Relaxed structures: ZnTe/Zn0.8125Cd0.1875Te on GaSb(001)

Each layer is strained to the substrate's lattice, and an alloy is one quasirandom cell.

A superlattice of the two layers (Cd5Te48Zn43), relaxed in r2SCAN:
96
Lattice="8.6394 0 0 0 8.6394 0 0 0 36.9074" pbc="T T T"
Zn 4.298 0.028 0.743
Zn 0.019 4.291 0.741
Zn 0.021 0.029 0.786
Zn 4.296 4.292 0.754
Te 6.479 4.314 2.242
Te 2.17 0.025 2.302
Te 6.47 0.004 2.255
Te 2.156 4.292 2.29
Zn 2.16 2.16 3.832
Zn 6.477 2.161 3.776
Zn 2.16 6.477 3.778
Zn 6.478 6.477 3.768
Te 4.332 2.159 5.315
Te 8.624 2.157 5.312
Te 4.322 6.474 5.293
Te 8.635 6.476 5.291
Zn 4.321 4.322 6.818
Zn 8.631 4.322 6.818
Zn 4.321 8.63 6.817
Zn 8.631 8.63 6.817
Te 2.158 4.318 8.324
Te 6.474 4.32 8.33
Te 2.157 8.636 8.326
Te 6.475 8.635 8.333
Zn 2.161 2.16 9.839
Zn 6.475 2.16 9.84
Zn 2.161 6.476 9.838
Zn 6.475 6.476 9.84
Te 8.637 2.167 11.349
Te 8.636 6.465 11.343
Te 4.319 2.158 11.365
Te 4.32 6.476 11.359
Zn 8.633 8.631 12.833
Zn 4.322 4.321 12.88
Zn 8.632 4.32 12.879
Zn 4.323 8.632 12.88
Te 2.157 4.326 14.387
Te 6.478 4.324 14.406
Te 2.136 8.626 14.355
Te 6.501 8.633 14.375
Zn 2.144 2.146 15.861
Zn 6.5 2.149 15.898
Zn 2.137 6.487 15.9
Zn 6.5 6.489 15.917
Te 4.301 2.071 17.347
Te 0.024 2.172 17.42
Te 4.312 6.577 17.386
Te 0.006 6.465 17.467
Zn 0.025 0.021 18.94
Zn 4.29 0.024 18.99
Zn 0.03 4.297 18.992
Cd 4.285 4.31 19.005
Te 6.498 0.091 20.43
Te 2.132 0.003 20.531
Te 6.58 4.211 20.566
Te 2.056 4.321 20.673
Zn 2.115 2.115 22.123
Zn 6.529 2.104 22.119
Zn 2.104 6.528 22.12
Cd 6.517 6.516 22.116
Te 4.325 2.061 23.576
Te 0.001 2.147 23.711
Te 4.217 6.579 23.672
Te 0.089 6.482 23.803
Zn 4.302 0.027 25.25
Zn 0.016 0.022 25.261
Zn 0.024 4.293 25.279
Cd 4.319 4.291 25.256
Te 2.15 0.019 26.786
Te 6.49 0.004 26.758
Te 2.075 4.318 26.91
Te 6.582 4.321 26.889
Zn 2.125 2.126 28.345
Zn 6.53 2.116 28.342
Zn 2.116 6.531 28.349
Zn 6.528 6.529 28.345
Te 4.317 2.075 29.778
Te 4.321 6.585 29.798
Te 0.019 2.141 29.91
Te 0.004 6.503 29.939
Zn 4.294 0.025 31.408
Zn 0.027 4.304 31.428
Cd 4.293 4.322 31.422
Zn 0.025 0.02 31.465
Te 6.463 0.09 32.91
Te 2.174 0.004 33.006
Te 6.576 4.216 33.001
Te 2.066 4.329 33.094
Zn 2.152 2.141 34.57
Zn 6.489 2.121 34.576
Zn 2.143 6.512 34.575
Cd 6.486 6.501 34.575
Te 0.002 2.136 36.112
Te 4.318 2.163 36.089
Te 0.095 6.501 36.216
Te 4.218 6.476 36.189
